Relaxed crystal structures

Ag2ZnSnTe2S2 (Fmm2), relaxed in r2SCAN+rVV10:
{"group": "Fmm2", "cell": {"a": 8.039, "b": 8.58, "c": 12.425}, "sites": [["Ag", "8b", 0.25, 0.25, 0], ["Zn", "4a", 0, 0, 0.2076], ["Sn", "4a", 0, 0, 0.7222], ["Te", "8c", 0, 0.2347, 0.3451], ["S", "8d", 0.2492, 0, 0.1051]]}

Ca6Ag2SnTe3 (C2/m), relaxed in r2SCAN+rVV10:
{"group": "C2/m", "cell": {"a": 7.677, "b": 13.226, "c": 7.861, "beta": 108.36}, "sites": [["Ag", "4g", 0, 0.1619, 0], ["Sn", "2b", 0, 0.5, 0], ["Te", "2c", 0, 0, 0.5], ["Te", "4h", 0, 0.6752, 0.5], ["Ca", "4i", 0.2691, 0, 0.2602], ["Ca", "8j", 0.2437, 0.3396, 0.25]]}

Cs2AgAsTe4 (Fddd), relaxed in r2SCAN+rVV10:
{"group": "Fddd", "origin": 2, "cell": {"a": 7.002, "b": 13.906, "c": 25.438}, "sites": [["Ag", "8a", 0.125, 0.125, 0.125], ["As", "8b", 0.125, 0.125, 0.625], ["Cs", "16g", 0.125, 0.125, 0.4391], ["Te", "32h", 0.8492, 0.2249, 0.1858]]}

Cs2AgCrTe4 (Fddd), relaxed in r2SCAN+rVV10:
{"group": "Fddd", "origin": 2, "cell": {"a": 6.745, "b": 13.019, "c": 27.272}, "sites": [["Ag", "8a", 0.125, 0.125, 0.125], ["Cr", "8b", 0.125, 0.125, 0.625], ["Cs", "16g", 0.125, 0.125, 0.4482], ["Te", "32h", 0.8508, 0.2311, 0.1808]]}

Cs4Ag2VAsTe8 (P-1), relaxed in r2SCAN+rVV10:
{"group": "P-1", "cell": {"a": 13.36, "b": 7.959, "c": 13.193, "alpha": 84.14, "beta": 104.52, "gamma": 115}, "sites": [["V", "2i", 0.4381, 0.252, 0.2514], ["As", "2i", 0.9352, 0.2435, 0.2476], ["Ag", "2i", 0.2074, 0.2525, 0.2475], ["Ag", "2i", 0.6671, 0.2416, 0.2544], ["Te", "2i", 0.6245, 0.4594, 0.3684], ["Te", "2i", 0.4569, 0.0407, 0.1347], ["Te", "2i", 0.3575, 0.4542, 0.1281], ["Te", "2i", 0.3129, 0.0529, 0.3723], ["Te", "2i", 0.1293, 0.4274, 0.3714], ["Te", "2i", 0.9818, 0.0627, 0.1245], ["Te", "2i", 0.8292, 0.4225, 0.1271], ["Te", "2i", 0.8038, 0.06, 0.3723], ["Cs", "2i", 0.5363, 0.2561, 0.6204], ["Cs", "2i", 0.3382, 0.2233, 0.8803], ["Cs", "2i", 0.0307, 0.2516, 0.6264], ["Cs", "2i", 0.8537, 0.2725, 0.8736]]}

Cs12Ag5BiCuV5Te24 (F222), relaxed in r2SCAN+rVV10:
{"group": "F222", "cell": {"a": 6.356, "b": 45.019, "c": 25.875}, "sites": [["Cu", "4a", 0, 0, 0], ["Bi", "4b", 0, 0, 0.5], ["Ag", "8f", 0, 0.3343, 0], ["V", "8f", 0, 0.1668, 0], ["Ag", "4c", 0.25, 0.25, 0.25], ["V", "4d", 0.25, 0.25, 0.75], ["Ag", "8i", 0.25, 0.583, 0.25], ["V", "8i", 0.25, 0.0839, 0.25], ["Te", "16k", 0.7696, 0.0339, 0.0648], ["Te", "16k", 0.222, 0.1994, 0.0575], ["Te", "16k", 0.2145, 0.1339, 0.9414], ["Te", "16k", 0.0306, 0.2173, 0.692], ["Te", "16k", 0.0323, 0.051, 0.191], ["Te", "16k", 0.0286, 0.1164, 0.3075], ["Cs", "8g", 0, 0, 0.3151], ["Cs", "16k", 0.0021, 0.1671, 0.1833], ["Cs", "8h", 0.25, 0.25, 0.5664], ["Cs", "16k", 0.2712, 0.0833, 0.064]]}

Cs12Ag5BiCuTa5Te24 (F222), relaxed in r2SCAN+rVV10:
{"group": "F222", "cell": {"a": 6.441, "b": 45.217, "c": 26.345}, "sites": [["Cu", "4a", 0, 0, 0], ["Bi", "4b", 0, 0, 0.5], ["Ag", "8f", 0, 0.3344, 0], ["Ta", "8f", 0, 0.1665, 0], ["Ag", "4c", 0.25, 0.25, 0.25], ["Ta", "4d", 0.25, 0.25, 0.75], ["Ag", "8i", 0.25, 0.583, 0.25], ["Ta", "8i", 0.25, 0.0836, 0.25], ["Te", "16k", 0.7671, 0.0332, 0.0631], ["Te", "16k", 0.2307, 0.2003, 0.0582], ["Te", "16k", 0.2243, 0.1325, 0.9408], ["Te", "16k", 0.0214, 0.2162, 0.6914], ["Te", "16k", 0.0224, 0.0498, 0.1905], ["Te", "16k", 0.0202, 0.1173, 0.3083], ["Cs", "8g", 0, 0, 0.3169], ["Cs", "16k", 0.0013, 0.1669, 0.1821], ["Cs", "8h", 0.25, 0.25, 0.5675], ["Cs", "16k", 0.2682, 0.0823, 0.0648]]}

Cs12Ag5BiCuTa5Te20Se4 (F222), relaxed in r2SCAN+rVV10:
{"group": "F222", "cell": {"a": 6.414, "b": 44.634, "c": 26.235}, "sites": [["Cu", "4a", 0, 0, 0], ["Bi", "4b", 0, 0, 0.5], ["Ag", "8f", 0, 0.3366, 0], ["Ta", "8f", 0, 0.1642, 0], ["Ag", "4c", 0.25, 0.25, 0.25], ["Ta", "4d", 0.25, 0.25, 0.75], ["Ag", "8i", 0.25, 0.5825, 0.25], ["Ta", "8i", 0.25, 0.0819, 0.25], ["Se", "16k", 0.7615, 0.0303, 0.0558], ["Te", "16k", 0.2307, 0.1987, 0.0583], ["Te", "16k", 0.2244, 0.1295, 0.9408], ["Te", "16k", 0.0209, 0.2158, 0.691], ["Te", "16k", 0.0182, 0.048, 0.1907], ["Te", "16k", 0.0228, 0.1161, 0.3094], ["Cs", "8g", 0, 0, 0.3241], ["Cs", "16k", -0.0015, 0.1657, 0.1822], ["Cs", "8h", 0.25, 0.25, 0.5668], ["Cs", "16k", 0.2651, 0.0782, 0.065]]}

Cs12Ag5BiAuTa5Te20Se4 (F222), relaxed in r2SCAN:
{"group": "F222", "cell": {"a": 6.471, "b": 45.912, "c": 26.749}, "sites": [["Au", "4a", 0, 0, 0], ["Bi", "4b", 0, 0, 0.5], ["Ag", "8f", 0, 0.3356, 0], ["Ta", "8f", 0, 0.1649, 0], ["Ag", "4c", 0.25, 0.25, 0.25], ["Ta", "4d", 0.25, 0.25, 0.75], ["Ag", "8i", 0.25, 0.5824, 0.25], ["Ta", "8i", 0.25, 0.0821, 0.25], ["Se", "16k", 0.7363, 0.0321, 0.057], ["Te", "16k", 0.2284, 0.1985, 0.0572], ["Te", "16k", 0.225, 0.1312, 0.9422], ["Te", "16k", 0.0226, 0.2165, 0.6924], ["Te", "16k", 0.0205, 0.0488, 0.192], ["Te", "16k", 0.0239, 0.1154, 0.308], ["Cs", "8g", 0, 0, 0.323], ["Cs", "16k", -0.0009, 0.1658, 0.1818], ["Cs", "8h", 0.25, 0.25, 0.5675], ["Cs", "16k", 0.2553, 0.079, 0.0649]]}

Cs12Ag5BiCuV5Te20Se4 (F222), relaxed in r2SCAN+rVV10:
{"group": "F222", "cell": {"a": 6.337, "b": 44.352, "c": 25.804}, "sites": [["Cu", "4a", 0, 0, 0], ["Bi", "4b", 0, 0, 0.5], ["Ag", "8f", 0, 0.3366, 0], ["V", "8f", 0, 0.1645, 0], ["Ag", "4c", 0.25, 0.25, 0.25], ["V", "4d", 0.25, 0.25, 0.75], ["Ag", "8i", 0.25, 0.5826, 0.25], ["V", "8i", 0.25, 0.082, 0.25], ["Se", "16k", 0.763, 0.0308, 0.0571], ["Te", "16k", 0.2218, 0.1978, 0.0575], ["Te", "16k", 0.2146, 0.1309, 0.9414], ["Te", "16k", 0.0301, 0.2169, 0.6917], ["Te", "16k", 0.0275, 0.049, 0.1918], ["Te", "16k", 0.0319, 0.1151, 0.3087], ["Cs", "8g", 0, 0, 0.323], ["Cs", "16k", -0.0013, 0.1658, 0.1834], ["Cs", "8h", 0.25, 0.25, 0.5658], ["Cs", "16k", 0.2676, 0.0789, 0.0644]]}

Cs12Ag5BiCuV5Te24 (P1), relaxed in r2SCAN+rVV10:
{"group": "P1", "cell": {"a": 6.33, "b": 22.724, "c": 13.437, "alpha": 86.98, "beta": 77.97, "gamma": 81.94}, "sites": [["Cu", "1a", 0.1052, -0.0096, 0.9728], ["Bi", "1a", 0.5389, 0.0071, 0.0109], ["Te", "1a", 0.915, 0.0129, 0.1657], ["Te", "1a", 0.2402, 0.9176, 0.1184], ["Te", "1a", 0.8738, 0.934, 0.8815], ["Te", "1a", 0.294, 0.0726, 0.8691], ["Ag", "1a", 0.6922, 0.6654, 0.0029], ["Ag", "1a", 0.3674, 0.328, 0.0018], ["V", "1a", 0.8661, 0.3294, -0.0017], ["V", "1a", 0.1927, 0.6634, 0.0022], ["Ag", "1a", 0.7399, 0.5033, 0.4992], ["V", "1a", 0.2411, 0.5035, 0.4991], ["Ag", "1a", 0.3997, 0.1742, 0.4963], ["Ag", "1a", 0.0731, 0.8326, 0.5091], ["V", "1a", 0.9023, 0.174, 0.4933], ["V", "1a", 0.5737, 0.8319, 0.506], ["Te", "1a", 1.0015, 0.3923, 0.1146], ["Te", "1a", 0.9554, 0.5959, 0.1154], ["Te", "1a", 0.6579, 0.3972, 0.887], ["Te", "1a", 0.4979, 0.6003, 0.8882], ["Te", "1a", 0.1679, 0.2684, 0.881], ["Te", "1a", 0.9947, 0.7313, 0.8877], ["Te", "1a", 0.6383, 0.2587, 0.1111], ["Te", "1a", 0.3237, 0.7278, 0.1182], ["Te", "1a", 0.1036, 0.4412, 0.3825], ["Te", "1a", 0.4772, 0.5713, 0.3858], ["Te", "1a", 0.4442, 0.4355, 0.6125], ["Te", "1a", 0.9375, 0.5658, 0.6155], ["Te", "1a", 0.7623, 0.1109, 0.3793], ["Te", "1a", 0.8113, 0.8983, 0.392], ["Te", "1a", 0.1047, 0.1054, 0.6065], ["Te", "1a", 0.2741, 0.8975, 0.62], ["Te", "1a", 0.601, 0.2379, 0.6089], ["Te", "1a", 0.7772, 0.7634, 0.6186], ["Te", "1a", 0.1404, 0.2416, 0.3802], ["Te", "1a", 0.4333, 0.7697, 0.3902], ["Cs", "1a", 0.6811, 0.0021, 0.6337], ["Cs", "1a", 0.2957, 0.0002, 0.3684], ["Cs", "1a", 0.6276, 0.3384, 0.3597], ["Cs", "1a", 0.9654, 0.6695, 0.366], ["Cs", "1a", 0.012, 0.3369, 0.6315], ["Cs", "1a", 0.3456, 0.6656, 0.6377], ["Cs", "1a", 0.4713, 0.4967, 0.1357], ["Cs", "1a", 0.09, 0.498, 0.8656], ["Cs", "1a", 0.1635, 0.1644, 0.1315], ["Cs", "1a", 0.7775, 0.8264, 0.139], ["Cs", "1a", 0.7474, 0.1695, 0.853], ["Cs", "1a", 0.4435, 0.8307, 0.864]]}
